Relaxed structures: Pnma Ru4Si3(001) on Fm-3m CaS(100)

3 cells of Ru4Si3(001) on 4 of CaS(100), with [010] along [011]; the film is strained by +3.6% and +0.3% in the plane and −1.8% along its normal. The learned potential PET-MAD placed the film on the substrate, for up to three pairs of terminations. DFT then relaxed up to 6 Å on each side of the interface, with the rest of the substrate held and the rest of the film rigid, and the same atoms of each slab alone.

The interface (28 Ca, 48 Ru, 28 S and 36 Si atoms), relaxed in r2SCAN+rVV10:
140
Lattice="4.0193 0 0 0 16.0772 0 0 0 48" pbc="T T F"
S 2.013 2.008 6.655
Ca 0.003 4.017 6.736
S 2.013 6.027 6.655
Ca 0.003 8.036 6.736
S 2.013 10.046 6.655
Ca 0.003 12.055 6.736
S 2.013 14.066 6.655
Ca 0.003 16.074 6.736
S 0.001 -0.001 9.53
Ca 2.012 2.009 9.495
S 0.001 4.019 9.53
Ca 2.012 6.028 9.495
S 0.001 8.038 9.53
Ca 2.012 10.047 9.495
S 0.001 12.057 9.53
Ca 2.012 14.067 9.495
Ca 0 0 12.352
S 2.01 2.01 12.352
Ca 0 4.019 12.352
S 2.01 6.029 12.352
Ca 0 8.039 12.352
S 2.01 10.048 12.352
Ca 0 12.058 12.352
S 2.01 14.067 12.352
S 0 0 15.195
Ca 2.01 2.01 15.195
S 0 4.019 15.195
Ca 2.01 6.029 15.195
S 0 8.039 15.195
Ca 2.01 10.048 15.195
S 0 12.058 15.195
Ca 2.01 14.067 15.195
Ca 0 0 18.037
S 2.01 2.01 18.037
Ca 0 4.019 18.037
S 2.01 6.029 18.037
Ca 0 8.039 18.037
S 2.01 10.048 18.037
Ca 0 12.058 18.037
S 2.01 14.067 18.037
Ca 2.009 6.014 20.809
S 4.018 0.003 20.881
Ca 2.009 2.014 20.869
S 4.018 4.025 20.867
S 4.018 8.019 20.861
Ca 2.009 10.034 20.862
S 4.018 12.03 20.89
Ca 2.009 14.049 20.854
S 2.008 6.077 23.598
S 2.008 14.033 23.594
S 2.008 2.066 23.684
Ca 4.017 4.028 23.748
Ca 4.017 8.019 23.696
S 2.008 9.934 23.678
Ca 4.017 16.038 23.74
Ca 4.017 12.04 23.787
Si 2.007 5.5 25.837
Ru 2.007 8.997 25.994
Ru 2.007 13.868 26.02
Ru 2.007 2.95 26.053
Si 2.007 11.405 26.142
Si 2.007 0.441 26.167
Ru 4.017 4.881 26.845
Ru 4.017 15.77 26.985
Ru 4.016 10.649 27.064
Si 4.017 8.212 27.225
Si 4.017 13.376 27.328
Si 4.017 2.602 27.394
Ru 2.007 6.846 27.862
Ru 2.007 1.417 28.267
Ru 2.006 12.221 28.305
Ru 2.007 4.128 28.609
Ru 2.007 9.512 28.663
Ru 2.007 14.829 28.689
Si 4.017 5.467 29.174
Si 4.016 0.005 29.398
Si 4.017 10.72 29.456
Ru 4.016 7.802 29.703
Ru 4.017 2.418 29.834
Ru 4.016 13.152 29.846
Ru 2.007 0.586 30.847
Ru 2.007 5.968 30.772
Si 2.007 8.546 30.844
Ru 2.007 11.312 30.844
Si 2.007 3.314 30.856
Si 2.007 13.992 30.897
Si 4.017 1.422 32.029
Si 4.017 6.782 32.029
Si 4.017 12.141 32.029
Ru 4.017 4.218 32.064
Ru 4.017 9.578 32.064
Ru 4.017 14.937 32.064
Ru 2.007 2.358 33.104
Si 2.006 5.154 33.138
Ru 2.007 7.717 33.104
Si 2.006 10.513 33.138
Ru 2.007 13.076 33.104
Si 2.006 15.872 33.138
Si 4.015 3.33 34.326
Si 4.015 8.689 34.326
Si 4.015 14.049 34.326
Ru 4.014 0.636 34.375
Ru 4.014 5.995 34.375
Ru 4.014 11.354 34.375
Ru 2.005 4.163 35.351
Ru 2.005 9.522 35.351
Ru 2.005 14.881 35.351
Si 2.005 1.251 35.755
Si 2.005 6.611 35.755
Si 2.005 11.97 35.755
Ru 4.016 2.455 36.54
Ru 4.016 7.814 36.54
Ru 4.016 13.174 36.54
Ru 4.013 5.135 37.02
Ru 4.013 10.494 37.02
Ru 4.013 15.853 37.02
Si 2.003 3.996 37.9
Si 2.003 9.355 37.9
Si 2.003 14.714 37.9
Ru 2.005 1.489 38.184
Ru 2.005 6.848 38.184
Ru 2.005 12.207 38.184
Ru 4.011 3.277 39.106
Ru 4.011 8.636 39.106
Ru 4.011 13.995 39.106
Si 4.014 0.691 39.225
Si 4.014 6.05 39.225
Si 4.014 11.409 39.225
Ru 2.005 4.981 40.348
Ru 2.005 10.34 40.348
Ru 2.005 15.699 40.348
Si 2.003 2.505 40.479
Si 2.003 7.864 40.479
Si 2.003 13.223 40.479
Ru 4.012 1.589 41.393
Si 4.014 4.111 41.411
Ru 4.012 6.948 41.393
Si 4.014 9.47 41.411
Ru 4.012 12.307 41.393
Si 4.014 14.829 41.411

The strained slab of Pnma Ru4Si3(001) alone (48 Ru and 36 Si atoms), relaxed in r2SCAN+rVV10:
84
Lattice="4.0193 0 0 0 16.0772 0 0 0 28.8" pbc="T T F"
Si 2.004 0.602 6.661
Si 2.003 5.961 6.661
Si 2.003 11.32 6.661
Ru 2.003 3.221 6.772
Ru 2.003 8.58 6.772
Ru 2.003 13.939 6.772
Ru 4.013 5.153 7.563
Ru 4.013 10.512 7.563
Ru 4.013 15.871 7.563
Si 4.013 2.782 8.046
Si 4.013 8.141 8.046
Si 4.013 13.499 8.046
Ru 2.003 1.48 8.859
Ru 2.003 6.839 8.859
Ru 2.003 12.198 8.859
Ru 2.003 4.152 9.316
Ru 2.003 9.511 9.316
Ru 2.003 14.87 9.316
Si 4.013 0.078 9.968
Si 4.013 5.437 9.968
Si 4.013 10.796 9.968
Ru 4.013 2.458 10.479
Ru 4.013 7.817 10.479
Ru 4.013 13.177 10.479
Ru 2.003 0.605 11.495
Si 2.003 3.289 11.546
Ru 2.003 5.964 11.495
Si 2.003 8.648 11.546
Ru 2.003 11.323 11.495
Si 2.003 14.008 11.546
Si 4.013 1.428 12.708
Ru 4.013 4.224 12.743
Si 4.013 6.787 12.708
Ru 4.013 9.583 12.743
Si 4.013 12.146 12.708
Ru 4.013 14.942 12.743
Ru 2.003 2.363 13.783
Si 2.002 5.159 13.817
Ru 2.003 7.722 13.783
Si 2.002 10.518 13.817
Ru 2.003 13.081 13.783
Si 2.002 15.877 13.817
Si 4.011 3.336 15.006
Si 4.011 8.695 15.006
Si 4.011 14.054 15.006
Ru 4.011 0.642 15.054
Ru 4.011 6.001 15.054
Ru 4.011 11.36 15.054
Ru 2.002 4.169 16.031
Ru 2.002 9.528 16.031
Ru 2.002 14.887 16.031
Si 2.001 1.257 16.434
Si 2.001 6.616 16.434
Si 2.001 11.975 16.434
Ru 4.013 2.461 17.219
Ru 4.013 7.82 17.219
Ru 4.013 13.179 17.219
Ru 4.009 5.14 17.7
Ru 4.009 10.499 17.7
Ru 4.009 15.858 17.7
Si 1.999 4.002 18.58
Si 1.999 9.361 18.58
Si 1.999 14.72 18.58
Ru 2.001 1.494 18.863
Ru 2.001 6.853 18.863
Ru 2.001 12.212 18.863
Ru 4.008 3.282 19.785
Ru 4.008 8.641 19.785
Ru 4.008 14 19.785
Si 4.01 0.697 19.905
Si 4.01 6.056 19.905
Si 4.01 11.415 19.905
Ru 2.001 4.987 21.028
Ru 2.001 10.346 21.028
Ru 2.001 15.705 21.028
Si 1.999 2.511 21.159
Si 1.999 7.87 21.159
Si 1.999 13.229 21.159
Ru 4.008 1.594 22.072
Si 4.01 4.116 22.09
Ru 4.008 6.953 22.072
Si 4.01 9.475 22.09
Ru 4.008 12.312 22.072
Si 4.01 14.835 22.09

The interface (28 Ca, 48 Ru, 28 S and 36 Si atoms), relaxed in r2SCAN+rVV10:
140
Lattice="4.0193 0 0 0 16.0772 0 0 0 48" pbc="T T F"
S 2.013 2.008 6.743
S 2.013 6.027 6.743
S 2.013 10.046 6.743
S 2.013 14.066 6.743
Ca 0.003 4.017 6.824
Ca 0.003 8.036 6.824
Ca 0.003 12.055 6.824
Ca 0.003 16.074 6.824
S 0.001 -0.001 9.617
Ca 2.012 2.009 9.583
S 0.001 4.019 9.617
Ca 2.012 6.028 9.583
S 0.001 8.038 9.617
Ca 2.012 10.047 9.583
S 0.001 12.057 9.617
Ca 2.012 14.067 9.583
Ca 0 0 12.44
S 2.01 2.01 12.44
Ca 0 4.019 12.44
S 2.01 6.029 12.44
Ca 0 8.039 12.44
S 2.01 10.048 12.44
Ca 0 12.058 12.44
S 2.01 14.067 12.44
S 0 0 15.282
Ca 2.01 2.01 15.282
S 0 4.019 15.282
Ca 2.01 6.029 15.282
S 0 8.039 15.282
Ca 2.01 10.048 15.282
S 0 12.058 15.282
Ca 2.01 14.067 15.282
Ca 0 0 18.124
S 2.01 2.01 18.124
Ca 0 4.019 18.124
S 2.01 6.029 18.124
Ca 0 8.039 18.124
S 2.01 10.048 18.124
Ca 0 12.058 18.124
S 2.01 14.067 18.124
Ca 2.01 1.999 20.918
S 0 4.039 20.947
Ca 2.01 5.982 20.924
S 0 8.013 20.951
Ca 2.01 10.054 20.951
S 0 12.018 20.994
Ca 2.01 14.062 20.958
S 0 16.071 20.955
S 2.01 2.08 23.624
Ca 0 8.013 23.707
S 2.01 14.068 23.694
Ca 0 3.957 23.841
S 2.01 9.928 23.847
Ca 0 0.042 23.867
S 2.01 6.031 23.853
Ca 0 12.093 23.919
Ru 2.01 2.541 26.031
Si 2.01 5.124 26.023
Ru 2.01 8.525 25.988
Ru 2.009 13.514 26.097
Si 2.01 11.019 26.209
Si 2.01 0.082 26.33
Si 0 7.592 26.987
Ru 0 4.509 27.148
Si 0 12.739 27.124
Si 0 1.956 27.179
Ru 0 10.19 27.245
Ru 0 15.387 27.282
Ru 2.009 6.5 27.994
Si 2.01 3.537 28.317
Si 2.009 9.029 28.299
Ru 2.01 1.099 28.45
Ru 2.01 11.864 28.438
Si 2.01 14.283 28.38
Si 0 5.584 29.361
Ru 0 8.143 29.432
Si 0 0.114 29.531
Si 0 10.855 29.507
Ru 0 13.587 29.55
Ru 0 2.861 29.552
Ru 2.009 4.757 30.414
Ru 2.01 9.95 30.518
Ru 2.01 15.341 30.564
Si 2.009 2.315 30.921
Si 2.009 7.511 30.874
Si 2.009 12.912 30.883
Ru 4.017 1.027 31.682
Ru 4.017 6.386 31.682
Ru 4.017 11.745 31.682
Ru 0.003 3.707 32.175
Ru 0.003 9.066 32.175
Ru 0.003 14.425 32.175
Si 2.012 4.913 32.956
Si 2.012 10.272 32.956
Si 2.012 15.631 32.956
Ru 2.009 1.999 33.364
Ru 2.009 7.359 33.364
Ru 2.009 12.718 33.364
Ru 0.001 0.163 34.339
Ru 0.001 5.522 34.339
Ru 0.001 10.881 34.339
Si 4.018 2.829 34.391
Si 4.018 8.188 34.391
Si 4.018 13.547 34.391
Si 2.009 1.004 35.577
Ru 2.009 3.8 35.612
Si 2.009 6.363 35.577
Ru 2.009 9.159 35.612
Si 2.009 11.722 35.577
Ru 2.009 14.518 35.612
Ru 4.018 1.939 36.652
Si 4.018 4.735 36.687
Ru 4.018 7.298 36.652
Si 4.018 10.094 36.687
Ru 4.018 12.657 36.652
Si 4.018 15.453 36.687
Si 2.007 2.935 37.869
Si 2.007 8.294 37.869
Si 2.007 13.653 37.869
Ru 2.007 0.246 37.966
Ru 2.007 5.605 37.966
Ru 2.007 10.964 37.966
Ru 4.016 3.759 38.868
Ru 4.016 9.118 38.868
Ru 4.016 14.477 38.868
Si 4.016 1.091 39.07
Si 4.016 6.45 39.07
Si 4.016 11.809 39.07
Ru 2.005 2.175 40.138
Ru 2.005 7.534 40.138
Ru 2.005 12.893 40.138
Ru 2.01 4.772 40.568
Ru 2.01 10.131 40.568
Ru 2.01 15.49 40.568
Si 4.013 3.093 41.236
Si 4.013 8.452 41.236
Si 4.013 13.811 41.236
Ru 4.019 0.536 41.307
Ru 4.019 5.895 41.307
Ru 4.019 11.254 41.307

The strained slab of Pnma Ru4Si3(001) alone (48 Ru and 36 Si atoms), relaxed in r2SCAN+rVV10:
84
Lattice="4.0193 0 0 0 16.0772 0 0 0 28.8" pbc="T T F"
Si 2.011 0.201 6.815
Ru 2.011 2.82 6.822
Si 2.011 5.56 6.815
Ru 2.011 8.179 6.822
Si 2.011 10.92 6.815
Ru 2.011 13.538 6.822
Si 0.001 1.983 7.804
Ru 0.001 4.692 7.838
Si 0.001 7.342 7.804
Ru 0.001 10.052 7.838
Si 0.001 12.701 7.804
Ru 0.001 15.41 7.838
Si 2.01 3.595 9.009
Si 2.01 8.954 9.009
Si 2.01 14.313 9.009
Ru 2.011 1.063 9.071
Ru 2.011 6.423 9.071
Ru 2.011 11.782 9.071
Si 0.001 0.085 10.129
Si 0.001 5.444 10.129
Si 0.001 10.803 10.13
Ru 0.001 2.849 10.162
Ru 0.001 8.209 10.162
Ru 0.001 13.568 10.162
Ru 2.011 4.605 11.217
Ru 2.011 9.964 11.217
Ru 2.011 15.323 11.217
Si 2.01 2.165 11.53
Si 2.01 7.524 11.53
Si 2.01 12.883 11.529
Ru 4.018 1.01 12.347
Ru 4.018 6.368 12.347
Ru 4.018 11.728 12.347
Ru 0.004 3.69 12.84
Ru 0.004 9.049 12.84
Ru 0.004 14.408 12.84
Si 2.013 4.895 13.621
Si 2.013 10.255 13.621
Si 2.013 15.614 13.621
Ru 2.01 1.982 14.029
Ru 2.01 7.341 14.029
Ru 2.01 12.7 14.029
Ru 0.002 0.146 15.004
Ru 0.002 5.505 15.004
Ru 0.002 10.864 15.004
Si 0 2.811 15.056
Si 0 8.171 15.056
Si 0 13.53 15.056
Si 2.01 0.986 16.242
Si 2.01 6.346 16.242
Si 2.01 11.704 16.242
Ru 2.01 3.783 16.277
Ru 2.01 9.141 16.277
Ru 2.01 14.501 16.277
Ru 0 1.922 17.317
Ru 0 7.281 17.317
Ru 0 12.64 17.317
Si 0 4.718 17.351
Si 0 10.077 17.351
Si 0 15.436 17.351
Si 2.008 2.918 18.534
Si 2.008 8.277 18.534
Si 2.008 13.636 18.534
Ru 2.008 0.229 18.631
Ru 2.008 5.588 18.631
Ru 2.008 10.947 18.631
Ru 4.017 3.741 19.533
Ru 4.017 9.1 19.533
Ru 4.017 14.459 19.533
Si 4.017 1.074 19.734
Si 4.017 6.433 19.734
Si 4.017 11.792 19.734
Ru 2.006 2.158 20.803
Ru 2.006 7.517 20.803
Ru 2.006 12.876 20.803
Ru 2.011 4.754 21.233
Ru 2.011 10.113 21.233
Ru 2.011 15.472 21.233
Si 4.014 3.075 21.901
Si 4.014 8.434 21.901
Si 4.014 13.793 21.901
Ru 0 0.519 21.972
Ru 0 5.878 21.972
Ru 0 11.237 21.972

The interface (28 Ca, 48 Ru, 28 S and 36 Si atoms), relaxed in r2SCAN+rVV10:
140
Lattice="4.0193 0 0 0 16.0772 0 0 0 48" pbc="T T F"
S 2.013 2.008 6.643
S 2.013 6.027 6.643
S 2.013 10.046 6.643
S 2.013 14.066 6.643
Ca 0.003 4.017 6.724
Ca 0.003 8.036 6.724
Ca 0.003 12.055 6.724
Ca 0.003 16.074 6.724
S 0.001 -0.001 9.517
Ca 2.012 2.009 9.483
S 0.001 4.019 9.517
Ca 2.012 6.028 9.483
S 0.001 8.038 9.517
Ca 2.012 10.047 9.483
S 0.001 12.057 9.517
Ca 2.012 14.067 9.483
Ca 0 0 12.34
S 2.01 2.01 12.34
Ca 0 4.019 12.34
S 2.01 6.029 12.34
Ca 0 8.039 12.34
S 2.01 10.048 12.34
Ca 0 12.058 12.34
S 2.01 14.067 12.34
S 0 0 15.182
Ca 2.01 2.01 15.182
S 0 4.019 15.182
Ca 2.01 6.029 15.182
S 0 8.039 15.182
Ca 2.01 10.048 15.182
S 0 12.058 15.182
Ca 2.01 14.067 15.182
Ca 0 0 18.024
S 2.01 2.01 18.024
Ca 0 4.019 18.024
S 2.01 6.029 18.024
Ca 0 8.039 18.024
S 2.01 10.048 18.024
Ca 0 12.058 18.024
S 2.01 14.067 18.024
Ca 2.009 6.021 20.818
Ca 2.009 10.002 20.838
S 4.019 12.026 20.846
Ca 2.009 14.067 20.845
Ca 2.009 2.001 20.858
S 4.019 4.011 20.852
S 4.019 8.07 20.866
S 4.019 16.026 20.885
S 2.008 6.107 23.503
S 2.008 1.978 23.585
Ca 4.018 12.029 23.594
S 2.009 13.905 23.749
Ca 4.018 0.001 23.798
Ca 4.018 4.059 23.768
Ca 4.018 7.983 23.788
S 2.008 10.095 23.852
Ru 2.008 12.383 25.846
Ru 2.008 6.455 25.892
Ru 2.008 1.357 25.964
Si 2.008 9.059 26.001
Si 2.008 14.902 26.081
Si 2.008 3.961 26.203
Si 4.018 0.533 26.939
Si 4.018 11.448 26.886
Si 4.018 5.829 26.999
Ru 4.018 8.511 27.095
Ru 4.018 14.114 27.144
Ru 4.018 3.254 27.203
Ru 2.008 10.445 27.982
Si 2.008 7.45 28.207
Si 2.008 12.945 28.194
Si 2.008 2.143 28.26
Ru 2.008 5.002 28.317
Ru 2.008 15.767 28.309
Ru 4.018 12.118 29.243
Ru 4.018 1.413 29.315
Ru 4.018 6.747 29.292
Si 4.017 9.69 29.47
Si 4.017 15.017 29.546
Si 4.017 4.29 29.587
Ru 2.007 8.554 30.328
Ru 2.007 3.152 30.419
Ru 2.007 13.867 30.399
Ru 2.01 0.476 30.905
Ru 2.01 5.835 30.905
Ru 2.01 11.194 30.905
Si 0 1.682 31.686
Si 0 7.041 31.686
Si 0 12.4 31.686
Ru 4.016 4.127 32.094
Ru 4.016 9.486 32.094
Ru 4.016 14.845 32.094
Ru 2.008 2.291 33.069
Si 2.006 4.957 33.121
Ru 2.008 7.65 33.069
Si 2.006 10.316 33.121
Ru 2.008 13.009 33.069
Si 2.006 15.675 33.121
Ru 4.016 0.569 34.342
Si 4.016 3.132 34.307
Ru 4.016 5.928 34.342
Si 4.016 8.491 34.307
Ru 4.016 11.287 34.342
Si 4.016 13.85 34.307
Si 2.005 1.504 35.417
Ru 2.006 4.067 35.382
Si 2.005 6.863 35.417
Ru 2.006 9.426 35.382
Si 2.005 12.222 35.417
Ru 2.006 14.785 35.382
Si 4.014 5.04 36.605
Si 4.014 10.399 36.605
Si 4.014 15.758 36.605
Ru 4.014 2.346 36.654
Ru 4.014 7.705 36.654
Ru 4.014 13.064 36.654
Ru 2.005 0.497 37.637
Ru 2.005 5.856 37.637
Ru 2.005 11.216 37.637
Si 2.006 2.909 38.128
Si 2.006 8.268 38.128
Si 2.006 13.627 38.128
Ru 4.016 4.177 38.815
Ru 4.016 9.536 38.815
Ru 4.016 14.895 38.815
Ru 4.015 1.498 39.234
Ru 4.015 6.857 39.234
Ru 4.015 12.216 39.234
Si 2.006 0.201 40.092
Si 2.006 5.56 40.092
Si 2.006 10.919 40.092
Ru 2.005 3.159 40.55
Ru 2.005 8.518 40.55
Ru 2.005 13.877 40.55
Ru 4.013 5.144 41.344
Ru 4.013 10.503 41.344
Ru 4.013 15.862 41.344
Si 4.013 2.336 41.431
Si 4.013 7.695 41.431
Si 4.013 13.054 41.431

The strained slab of Pnma Ru4Si3(001) alone (48 Ru and 36 Si atoms), relaxed in r2SCAN+rVV10:
84
Lattice="4.0193 0 0 0 16.0772 0 0 0 28.8" pbc="T T F"
Ru 2.008 1.347 6.694
Si 2.008 4.046 6.69
Ru 2.008 6.707 6.695
Si 2.008 9.403 6.692
Ru 2.008 12.066 6.695
Si 2.008 14.763 6.691
Si 4.018 0.435 7.636
Si 4.018 5.793 7.635
Si 4.018 11.153 7.636
Ru 4.018 3.235 7.708
Ru 4.018 8.596 7.711
Ru 4.018 13.955 7.71
Si 2.008 2.155 8.899
Ru 2.008 4.954 8.945
Si 2.008 7.512 8.9
Ru 2.008 10.315 8.945
Si 2.008 12.872 8.9
Ru 2.008 15.674 8.945
Ru 4.018 1.395 9.924
Ru 4.018 6.752 9.925
Ru 4.018 12.113 9.925
Si 4.017 4.242 10.183
Si 4.017 9.602 10.183
Si 4.017 14.961 10.184
Ru 2.007 3.112 11.083
Ru 2.007 8.472 11.082
Ru 2.007 13.831 11.082
Ru 2.01 0.432 11.573
Ru 2.01 5.791 11.573
Ru 2.01 11.15 11.573
Si 0 1.638 12.354
Si 0 6.997 12.354
Si 0 12.356 12.354
Ru 4.016 4.084 12.762
Ru 4.016 9.443 12.762
Ru 4.016 14.802 12.762
Ru 2.008 2.247 13.737
Ru 2.008 7.606 13.737
Ru 2.008 12.966 13.737
Si 2.006 4.913 13.789
Si 2.006 10.272 13.789
Si 2.006 15.631 13.789
Ru 4.016 0.525 15.01
Si 4.016 3.088 14.975
Ru 4.016 5.884 15.01
Si 4.016 8.447 14.975
Ru 4.016 11.243 15.01
Si 4.016 13.806 14.975
Ru 2.006 4.023 16.05
Ru 2.006 9.383 16.05
Ru 2.006 14.742 16.05
Si 2.006 1.46 16.084
Si 2.006 6.819 16.084
Si 2.006 12.178 16.084
Ru 4.014 2.302 17.321
Si 4.014 4.996 17.273
Ru 4.014 7.661 17.321
Si 4.014 10.355 17.273
Ru 4.014 13.02 17.321
Si 4.014 15.714 17.273
Ru 2.005 0.454 18.304
Ru 2.005 5.813 18.304
Ru 2.005 11.172 18.304
Si 2.006 2.866 18.795
Si 2.006 8.225 18.795
Si 2.006 13.584 18.795
Ru 4.016 4.133 19.483
Ru 4.016 9.492 19.483
Ru 4.016 14.851 19.483
Ru 4.015 1.455 19.902
Ru 4.015 6.814 19.902
Ru 4.015 12.173 19.902
Si 2.006 0.158 20.759
Si 2.006 5.517 20.759
Si 2.006 10.876 20.759
Ru 2.005 3.116 21.218
Ru 2.005 8.475 21.218
Ru 2.005 13.834 21.218
Ru 4.013 5.101 22.011
Ru 4.013 10.46 22.011
Ru 4.013 15.819 22.011
Si 4.014 2.293 22.098
Si 4.014 7.652 22.098
Si 4.014 13.011 22.098
